Relaxed surfaces of Sc7Ta2C6Cl6Ca (C2/m)

Miller indices refer to the conventional cell with roughly a = 5.8 Å, b = 10.0 Å, c = 12.2 Å, beta = 99.0°. A slab's termination, or an adsorbate's site, needn't be the most stable one. Unless it was free, the lattice is the bulk crystal's, which may come from another functional.

A (001) slab (12 C, 2 Ca, 12 Cl, 14 Sc and 4 Ta atoms), relaxed in r2SCAN:
44
Lattice="5.7828 0 0 -0.001 10.0156 0 0 0 27.3725" pbc="T T F"
Ca 3.876 6.7 7.636
Cl 2.878 4.983 9.326
Cl 0.048 6.675 9.366
Cl 2.874 8.373 9.358
Cl 5.774 10.002 9.433
Cl 2.877 1.672 9.474
Cl 5.777 3.354 9.462
Sc 1.891 0.035 11.222
Sc 4.814 1.656 11.203
Sc 1.921 3.326 11.225
Sc 4.809 4.979 11.232
Sc 1.955 6.655 11.246
Sc 4.842 8.39 11.231
C 3.795 0 12.395
C 0.987 1.719 12.409
C 3.88 3.289 12.401
C 0.91 5.009 12.39
C 3.884 6.727 12.37
C 0.993 8.296 12.382
Sc 0 0 13.686
Ta 2.889 1.663 13.695
Ta 5.773 3.334 13.694
Sc 2.891 5.008 13.686
Ta 0.008 6.682 13.679
Ta 2.893 8.352 13.677
C 1.987 0 14.977
C 4.788 1.719 14.99
C 1.898 3.289 15.002
C 4.872 5.006 14.983
C 1.902 6.727 14.971
C 4.795 8.296 14.964
Sc 0.94 1.625 16.142
Sc 3.827 3.361 16.127
Sc 0.973 5.037 16.14
Sc 3.861 6.689 16.147
Sc 0.968 8.36 16.17
Sc 3.891 9.981 16.151
Cl 0.008 0.013 17.939
Cl 0.005 6.662 17.911
Cl 2.905 8.344 17.899
Cl 2.908 1.642 18.014
Cl 5.734 3.34 18.006
Cl 2.904 5.032 18.046
Ca 1.905 3.316 19.737

A (13-3) slab (30 C, 5 Ca, 30 Cl, 35 Sc and 10 Ta atoms), relaxed in r2SCAN with the first 22 atoms held:
110
Lattice="10.0156 0 0 3.3721 14.5719 0 0 0 25.5341" pbc="T T F"
Sc 5.025 13.014 12.417
Sc 8.376 13.032 12.445
Sc 11.738 13.011 12.412
Cl 3.395 10.904 12.627
Cl 6.711 10.908 12.578
Cl 10.026 10.929 12.611
C 6.666 14.478 12.618
C 10.094 14.478 12.618
C 3.372 14.519 12.685
Ta 1.668 1.535 12.769
Sc 5.008 1.534 12.767
Ta 8.347 1.533 12.765
C 10.015 3.12 12.849
Ca 11.701 8.82 12.767
C 3.293 3.162 12.916
C 6.722 3.162 12.916
Cl 3.361 6.711 12.923
Cl 9.992 6.735 12.907
Cl 6.677 6.732 12.956
Sc 1.649 4.629 13.122
Sc 5.011 4.608 13.089
Sc 8.362 4.625 13.117
Cl 3.344 7.988 6.976
Cl 10.078 8.005 6.986
Cl 6.706 8.021 7.26
Sc 5.026 10.112 7.544
Sc 11.738 10.115 7.524
Sc 8.379 10.101 7.551
Cl 3.318 3.586 7.71
Cl 10.04 3.621 7.698
Cl 6.672 3.464 7.832
Ca 1.69 5.887 7.778
C 6.661 11.45 7.808
C 10.101 11.448 7.808
C 3.371 11.508 7.819
Sc 8.379 13.102 7.991
C 3.374 14.569 8.044
C 3.258 0.048 8.108
C 6.754 0.037 8.116
Sc 1.654 1.531 8.228
Sc 5.026 1.495 8.172
Sc 8.347 1.534 8.235
Ta 5.022 13.125 8.178
Ta 11.739 13.126 8.177
Ca 6.691 7.207 9.914
Cl 5.001 9.314 10.031
Cl 8.421 9.291 10.028
Cl 11.72 9.265 10.018
Sc 6.765 11.471 10.043
Sc 9.998 11.472 10.032
Sc 3.368 11.463 10.07
C 5.074 12.939 10.219
C 11.686 12.938 10.22
C 8.381 12.984 10.268
Ta 3.371 0.045 10.379
Ta 6.648 0.036 10.383
Sc 10.016 0.052 10.409
C 5.003 1.608 10.382
Cl 1.671 5.225 10.38
Cl 4.971 5.209 10.361
Cl 8.375 5.178 10.378
C 1.712 1.664 10.457
C 8.308 1.658 10.466
Sc 3.358 3.104 10.645
Sc 6.654 3.102 10.615
Sc 10.018 3.085 10.62
Sc 6.733 14.538 14.919
Sc 10.029 14.536 14.889
Sc 3.369 14.555 14.914
C 1.707 1.409 15.068
C 8.303 1.403 15.077
Sc 10.015 3.016 15.125
C 5.012 1.46 15.152
Ta 3.367 3.032 15.151
Ta 6.644 3.022 15.155
Cl 8.416 12.431 15.173
Cl 11.716 12.415 15.154
Cl 5.012 12.462 15.156
C 1.702 4.702 15.314
C 5.006 4.656 15.266
C 8.313 4.7 15.316
Sc 3.389 6.168 15.502
Sc 6.622 6.169 15.491
Sc 10.019 6.177 15.464
Cl 4.966 8.348 15.506
Cl 8.386 8.326 15.503
Cl 11.683 8.375 15.516
Ca 6.696 10.432 15.62
Sc 1.669 1.534 17.299
Sc 8.361 1.537 17.306
Sc 4.989 1.573 17.362
C 3.261 3.031 17.418
C 6.757 3.019 17.426
Ta 1.648 4.514 17.357
Ta 8.365 4.514 17.356
C 10.013 3.071 17.49
Sc 5.008 4.537 17.543
C 10.016 6.132 17.715
C 3.286 6.191 17.726
C 6.726 6.19 17.726
Cl 6.716 14.176 17.702
Ca 11.697 11.753 17.756
Cl 3.348 14.019 17.836
Cl 10.069 14.054 17.824
Sc 5.008 7.538 17.983
Sc 8.361 7.528 17.99
Sc 11.665 7.525 18.01
Cl 6.681 9.619 18.274
Cl 3.31 9.634 18.548
Cl 10.043 9.652 18.558

A (101) slab (30 C, 5 Ca, 30 Cl, 35 Sc and 10 Ta atoms), relaxed in r2SCAN with the first 22 atoms held:
110
Lattice="10.0165 0 0 0 14.5401 0 0 0 25.5663" pbc="T T F"
Sc 0 3.075 12.446
Sc 3.362 3.09 12.422
Sc 6.655 3.09 12.422
C 1.715 1.627 12.629
C 8.302 1.627 12.629
Cl 1.692 5.176 12.61
Cl 5.008 5.222 12.591
Cl 8.324 5.176 12.61
C 5.008 1.586 12.695
Sc 0 0 12.783
Ta 3.336 0 12.783
Ta 6.68 0 12.783
Ca 0 7.27 12.783
C 1.715 12.913 12.938
C 8.302 12.913 12.938
C 5.008 12.954 12.872
Cl 5.008 9.318 12.975
Cl 1.692 9.364 12.957
Cl 8.324 9.364 12.957
Sc 3.362 11.45 13.144
Sc 6.655 11.45 13.144
Sc 0 11.465 13.12
Cl 1.643 8.083 6.98
Cl 8.373 8.083 6.98
Cl 5.008 8.079 7.248
Sc 0 5.987 7.533
Sc 3.358 5.973 7.535
Sc 6.658 5.973 7.535
Cl 1.642 12.474 7.726
Cl 8.374 12.474 7.726
C 1.716 4.639 7.808
C 5.008 4.58 7.818
C 8.301 4.639 7.808
Ca 0 10.184 7.784
Cl 5.008 12.563 7.845
Sc 0 2.987 7.995
C 1.745 1.47 8.117
C 5.008 1.529 8.067
C 8.271 1.47 8.117
Sc 0 0.025 8.183
Ta 3.356 2.964 8.184
Ta 6.661 2.964 8.184
Sc 3.366 14.524 8.25
Sc 6.651 14.524 8.25
Ca 5.008 8.881 9.911
Sc 1.611 4.625 10.032
Sc 8.405 4.625 10.032
Cl 0 6.849 10.016
Cl 3.302 6.782 10.02
Cl 6.715 6.782 10.02
Sc 5.008 4.637 10.079
C 3.304 3.158 10.225
C 6.713 3.158 10.225
C 0 3.114 10.274
Ta 1.641 1.482 10.389
Sc 5.008 1.479 10.424
Ta 8.376 1.482 10.389
Cl 0 10.812 10.392
Cl 3.303 10.887 10.404
Cl 6.714 10.887 10.404
C 0 14.45 10.393
C 3.294 14.407 10.48
C 6.722 14.407 10.48
Sc 5.008 12.982 10.62
Sc 1.643 12.963 10.666
Sc 8.373 12.963 10.666
Sc 1.643 1.577 14.901
Sc 5.008 1.558 14.946
Sc 8.373 1.577 14.901
C 3.294 0.133 15.087
C 6.722 0.133 15.087
Sc 5.008 13.061 15.142
C 0 0.09 15.174
Cl 0 3.728 15.174
Cl 3.303 3.653 15.162
Cl 6.714 3.653 15.162
Ta 1.641 13.058 15.177
Ta 8.376 13.058 15.177
C 0 11.426 15.293
C 3.304 11.382 15.342
C 6.713 11.382 15.342
Cl 3.302 7.758 15.546
Cl 6.715 7.758 15.546
Sc 1.611 9.916 15.535
Sc 5.008 9.903 15.488
Sc 8.405 9.916 15.535
Cl 0 7.691 15.55
Ca 5.008 5.659 15.655
Sc 3.366 0.016 17.316
Sc 6.651 0.016 17.316
Ta 3.356 11.576 17.383
Ta 6.661 11.576 17.383
C 1.745 13.07 17.449
C 8.271 13.07 17.449
Sc 0 14.515 17.383
C 5.008 13.011 17.499
Sc 0 11.553 17.571
Cl 5.008 1.978 17.722
C 5.008 9.96 17.749
Cl 1.642 2.066 17.84
Cl 8.374 2.066 17.84
Ca 0 4.356 17.783
C 1.716 9.901 17.759
C 8.301 9.901 17.759
Sc 0 8.553 18.033
Sc 3.358 8.568 18.032
Sc 6.658 8.568 18.032
Cl 5.008 6.461 18.319
Cl 1.643 6.457 18.587
Cl 8.373 6.457 18.587

A (001) slab (6 C, 1 Ca, 6 Cl, 7 Sc and 2 Ta atoms), relaxed in r2SCAN with the first 12 atoms held:
22
Lattice="5.7823 0 0 -2.8912 5.0082 0 0 0 25.531" pbc="T T F"
Sc 1.909 0 11.251
Sc 4.828 1.647 11.251
Sc 1.937 3.362 11.251
C 3.803 0 12.385
C 0.99 1.715 12.385
C -1.902 3.293 12.385
Sc 0 0 13.686
Ta 2.891 1.672 13.686
Ta 0 3.336 13.686
C 1.979 0 14.987
C -0.99 1.715 14.987
C 1.902 3.293 14.987
Ca 3.833 0 7.485
Cl 0.013 0 9.343
Cl 2.885 1.68 9.375
Cl -0.006 3.328 9.375
Sc 3.867 0 16.206
Sc 0.957 1.658 16.207
Sc -1.934 3.35 16.207
Cl 0 0 17.911
Cl 2.891 1.669 17.894
Cl 0 3.339 17.894

A (13-2) slab (24 C, 4 Ca, 24 Cl, 28 Sc and 8 Ta atoms), relaxed in r2SCAN with the first 31 atoms held:
88
Lattice="10.0156 0 0 -1.6354 13.2664 0 0 0 25.589" pbc="T T F"
C 1.658 12.749 11.101
C 5.087 12.748 11.101
C 8.38 12.777 11.174
Sc 5.008 1.055 11.548
Ta 8.347 1.054 11.546
Ta 1.668 1.055 11.55
C 0 2.599 11.922
C 3.293 2.627 11.996
C 6.722 2.627 11.995
Sc 5.011 4.016 12.432
Sc 1.649 4.031 12.469
Sc 8.362 4.028 12.464
Cl -0.024 6.14 12.647
Cl 3.361 6.114 12.658
Cl 6.677 6.128 12.695
Ca 1.686 8.215 12.894
Cl 0.011 10.317 13.131
Cl 3.395 10.29 13.142
Cl 6.711 10.302 13.094
Sc 1.722 12.4 13.32
Sc 5.025 12.402 13.325
Sc 8.376 12.414 13.357
C 1.714 0.537 13.793
C 8.301 0.537 13.794
C 5.007 0.565 13.866
Sc -0.001 2.109 14.241
Ta 3.339 2.108 14.239
Ta 6.675 2.11 14.243
C 5.007 3.653 14.615
C 1.713 3.682 14.688
C 8.301 3.682 14.688
Cl 3.37 8.705 6.807
Cl 0.021 8.75 6.753
Cl 6.705 8.376 7.429
Sc 1.727 10.64 7.797
Sc 5.035 10.48 7.976
Sc 8.369 10.474 7.976
Ca 1.655 7.21 8.134
C 6.668 11.74 8.465
C 0.067 11.762 8.471
C 3.388 11.831 8.467
Sc -0.004 0.061 8.962
Ta 6.662 0.04 9.127
Ta 3.359 0.054 9.129
C 1.745 1.537 9.341
C 5.012 1.502 9.265
C 8.273 1.537 9.34
Cl 1.662 5.001 9.572
Cl 8.373 5.045 9.615
Cl 4.975 5.09 9.582
Sc -0.008 2.898 9.721
Sc 3.367 2.934 9.775
Sc 6.66 2.945 9.767
Ca 6.684 7.142 9.947
Cl 1.711 9.061 10.113
Cl 4.976 9.218 10.279
Cl 8.449 9.186 10.264
Sc -0.029 11.35 10.657
Sc 3.379 11.34 10.684
Sc 6.763 11.331 10.682
Sc 0.01 5.117 15.113
Sc 3.385 5.097 15.152
Sc 6.618 5.101 15.159
Cl 1.669 7.215 15.583
Cl 4.963 7.208 15.599
Cl 8.393 7.192 15.584
Sc 1.676 0.19 16.007
Sc 4.982 0.212 16.047
Sc 8.361 0.202 16.013
Cl 1.708 11.486 15.971
Ca 6.697 9.266 16.083
Cl 5.032 11.41 16.084
Cl 8.39 11.372 16.106
C 3.264 1.625 16.416
C 6.755 1.618 16.422
C -0.003 1.659 16.517
Ta 1.655 3.107 16.661
Ta 8.36 3.109 16.664
Sc 5.008 3.079 16.835
C 0.002 4.587 17.245
C 3.273 4.625 17.306
C 6.738 4.645 17.344
Sc 4.975 5.916 17.911
Sc 8.388 5.899 17.927
Sc 1.654 5.87 17.998
Cl 6.725 7.975 18.462
Cl 3.374 7.325 19.229
Cl -0.068 6.915 19.608

A (130) slab (24 C, 4 Ca, 24 Cl, 28 Sc and 8 Ta atoms), relaxed in r2SCAN with the first 50 atoms held:
88
Lattice="10.0156 0 0 -1.6349 12.3885 0 0 0 30.1065" pbc="T T F"
C 3.293 1.002 11.796
C 6.722 1.002 11.796
Ca 6.694 5.864 12.152
C 0.079 10.726 12.507
C 6.666 10.726 12.507
C 3.372 10.72 12.585
Sc 1.649 2.06 12.833
Sc 5.011 2.063 12.793
Sc 8.362 2.06 12.827
Cl 1.703 7.656 13.239
Cl 8.403 7.625 13.276
Cl 5.019 7.653 13.278
Ta 1.704 11.948 13.591
Ta 5.04 11.948 13.595
Sc 8.38 11.948 13.593
Cl -0.024 3.882 13.91
Cl 3.361 3.854 13.908
Cl 6.677 3.851 13.947
Sc 0.018 9.447 14.359
Sc 3.369 9.445 14.393
Sc 6.73 9.448 14.353
C 5.007 0.787 14.601
C 1.713 0.781 14.679
C 8.301 0.781 14.679
Ca 1.686 5.643 15.035
C 1.658 10.506 15.39
C 5.087 10.506 15.39
C 8.38 10.5 15.468
Sc 0.003 1.842 15.676
Sc 3.354 1.839 15.71
Sc 6.657 1.839 15.716
Cl 6.711 7.436 16.122
Cl 0.011 7.433 16.161
Cl 3.395 7.404 16.159
Ta 0.032 11.727 16.478
Sc 3.372 11.728 16.476
Ta 6.712 11.728 16.474
Cl 1.668 3.63 16.83
Cl 8.368 3.633 16.791
Cl 4.984 3.662 16.793
Sc 1.722 9.227 17.237
Sc 5.025 9.227 17.242
Sc 8.376 9.224 17.276
C -0.001 0.567 17.484
C 3.292 0.561 17.562
C 6.721 0.561 17.562
Ca 6.693 5.423 17.918
C 0.079 10.285 18.273
C 6.666 10.285 18.273
C 3.372 10.279 18.351
Cl 8.504 9.663 6.724
Cl 4.917 9.587 6.766
Sc 6.727 10.2 8.586
Sc -0.082 10.211 8.676
Sc 3.473 10.226 8.669
C 1.641 11.068 9.664
C 5.131 11.055 9.749
C 8.347 11.081 9.796
Cl 3.383 8.092 10.025
Cl 0.017 8.089 10.064
Cl 6.709 7.918 10.155
Sc 3.369 12.239 10.845
Ta 0.035 12.142 10.994
Ta 6.71 12.115 10.987
Sc 1.754 9.655 11.412
Sc 4.978 9.648 11.472
Sc 8.391 9.624 11.489
C 0.005 0.987 11.753
Sc 1.61 1.615 18.605
Sc 5.02 1.645 18.563
Sc 8.393 1.618 18.589
Ta 1.706 11.545 19.088
Ta 5.039 11.552 19.088
Sc 8.383 11.451 19.238
Cl 1.699 6.835 19.617
Cl -0.064 3.296 19.937
Cl 3.409 3.283 19.923
Cl 6.675 3.377 19.914
C 5.013 0.235 20.262
C 8.278 0.25 20.338
C 1.729 0.249 20.38
Ca 1.689 4.853 21.181
Sc -0.038 1.132 21.442
Sc 3.39 1.097 21.45
Sc 6.655 1.069 21.49
Cl 1.732 2.74 22.873
Cl 8.37 1.923 23.212
Cl 4.947 1.282 23.418

A (20-1) slab (24 C, 4 Ca, 24 Cl, 28 Sc and 8 Ta atoms), relaxed in r2SCAN with the first 50 atoms held:
88
Lattice="10.0165 0 0 -5.0082 12.3931 0 0 0 30.1413" pbc="T T F"
C 0 11.17 11.783
C -3.293 11.176 11.861
C 3.293 11.176 11.861
Ca 0 6.314 12.21
C 0 1.457 12.637
C 3.293 1.451 12.559
C 6.723 1.451 12.559
Sc -1.647 10.123 12.897
Sc 1.647 10.123 12.897
Sc 5.008 10.121 12.869
Cl -1.692 4.527 13.315
Cl 1.692 4.527 13.315
Cl 5.008 4.552 13.273
Ta 1.672 0.234 13.651
Sc 5.008 0.234 13.651
Ta 8.345 0.234 13.651
Cl -3.316 8.334 13.986
Cl 0 8.309 14.028
Cl 3.316 8.334 13.986
Sc 0 2.74 14.433
Sc 3.362 2.738 14.405
Sc 6.655 2.738 14.405
C -1.715 11.41 14.743
C 1.715 11.41 14.743
C 5.008 11.404 14.665
Ca 5.008 6.548 15.092
C 1.715 1.685 15.441
C 8.302 1.685 15.441
C 5.008 1.691 15.518
Sc -3.362 10.357 15.778
Sc 0 10.355 15.751
Sc 3.362 10.357 15.778
Cl 0 4.786 16.155
Cl 3.316 4.761 16.197
Cl 6.7 4.761 16.197
Sc 0 0.468 16.533
Ta 3.336 0.468 16.533
Ta 6.68 0.468 16.533
Cl 5.008 8.543 16.91
Cl -1.692 8.568 16.868
Cl 1.692 8.568 16.868
Sc 1.647 2.972 17.287
Sc 5.008 2.974 17.315
Sc 8.37 2.972 17.287
C 0 11.638 17.547
C -3.293 11.645 17.624
C 3.293 11.645 17.624
Ca 0 6.782 17.973
C 3.293 1.919 18.323
C 6.723 1.919 18.323
Cl 1.718 2.53 6.806
Cl 8.298 2.53 6.806
Cl 5.008 3.657 7.261
Sc 0 1.964 8.634
Sc 3.325 1.985 8.671
Sc 6.692 1.985 8.671
Ca 5.008 5.745 8.982
C 1.726 1.134 9.801
C 5.008 1.099 9.791
C 8.29 1.134 9.801
Cl 3.273 4.166 10.201
Cl 6.743 4.166 10.201
Cl 0 4.258 10.171
Cl 5.008 7.764 10.514
Sc 5.008 12.339 10.894
Ta 3.33 0.043 11.037
Ta 6.686 0.043 11.037
Sc 1.603 2.506 11.527
Sc 5.008 2.519 11.537
Sc 8.414 2.506 11.527
C 0 1.909 18.375
Sc 5.008 10.55 18.702
Sc -1.627 10.572 18.673
Sc 1.627 10.572 18.673
Ta 1.665 0.67 19.133
Ta 8.352 0.67 19.133
Sc 5.008 0.756 19.285
Cl 0 8.84 20.006
Cl -3.33 9.021 20.082
Cl 3.33 9.021 20.082
C -1.702 11.984 20.382
C 1.702 11.984 20.382
C 5.008 12.029 20.403
Sc -3.271 11.146 21.47
Sc 0 11.125 21.546
Sc 3.271 11.146 21.47
Cl -1.79 10.519 23.366
Cl 1.79 10.519 23.366

A (100) slab (24 C, 4 Ca, 24 Cl, 28 Sc and 8 Ta atoms), relaxed in r2SCAN with the first 38 atoms held:
88
Lattice="10.0165 0 0 0 12.4959 0 0 0 28.0529" pbc="T T F"
C 1.715 1.436 11.816
C 8.302 1.436 11.816
C 5.008 1.424 11.893
Cl 3.316 8.241 11.934
Cl 6.7 8.241 11.934
Cl 0 8.207 11.969
Sc 0 0 12.597
Ta 3.336 0 12.597
Ta 6.68 0 12.597
Ca 5.008 6.248 12.597
Cl 0 4.289 13.226
Cl 3.316 4.254 13.261
Cl 6.7 4.254 13.261
C 5.008 11.072 13.302
C 1.715 11.06 13.379
C 8.302 11.06 13.379
Sc 1.647 2.263 13.909
Sc 5.008 2.258 13.936
Sc 8.37 2.263 13.909
Sc 0 9.801 14.117
Sc 3.362 9.796 14.144
Sc 6.655 9.796 14.144
C 3.293 0.999 14.674
C 6.723 0.999 14.674
C 0 0.987 14.751
Cl 1.692 7.805 14.792
Cl 5.008 7.77 14.827
Cl 8.324 7.805 14.792
Ca 0 5.811 15.455
Ta 1.672 12.059 15.455
Sc 5.008 12.059 15.455
Ta 8.345 12.059 15.455
Cl 1.692 3.818 16.119
Cl 8.324 3.818 16.119
Cl 5.008 3.852 16.084
C 0 10.635 16.16
C 3.293 10.623 16.237
C 6.723 10.623 16.237
Cl 3.277 3.868 6.501
Cl 6.74 3.868 6.501
Cl 0 5.015 7.355
Sc 5.008 2.863 8.126
Sc 1.687 2.904 8.19
Sc 8.329 2.904 8.19
C 0 1.771 9.046
C 3.279 1.784 9.069
C 6.738 1.784 9.069
Ca 0 6.501 9.563
Sc 5.008 0.376 9.865
Ta 1.666 0.442 10.013
Ta 8.35 0.442 10.013
Cl 5.008 4.702 10.122
Cl 1.745 4.672 10.229
Cl 8.271 4.672 10.229
C 0 11.536 10.466
C 3.262 11.519 10.571
C 6.754 11.519 10.571
Sc 0 2.72 11.087
Sc 3.409 2.708 11.07
Sc 6.607 2.708 11.07
Sc 1.648 10.256 11.317
Sc 5.008 10.262 11.263
Sc 8.368 10.256 11.317
Sc 3.36 1.803 16.736
Sc 6.657 1.803 16.736
Sc 0 1.797 16.79
Sc 5.008 9.339 16.966
Sc 1.599 9.351 16.983
Sc 8.417 9.351 16.983
C 1.746 0.54 17.482
C 8.27 0.54 17.482
C 5.008 0.523 17.587
Cl 3.263 7.387 17.824
Cl 6.753 7.387 17.824
Cl 0 7.357 17.93
Ta 3.342 11.617 18.04
Ta 6.675 11.617 18.04
Sc 0 11.683 18.188
Ca 5.008 5.558 18.49
C 1.73 10.275 18.984
C 5.008 10.289 19.007
C 8.287 10.275 18.984
Sc 0 9.196 19.927
Sc 3.321 9.155 19.863
Sc 6.695 9.155 19.863
Cl 5.008 7.044 20.698
Cl 1.732 8.191 21.552
Cl 8.285 8.191 21.552
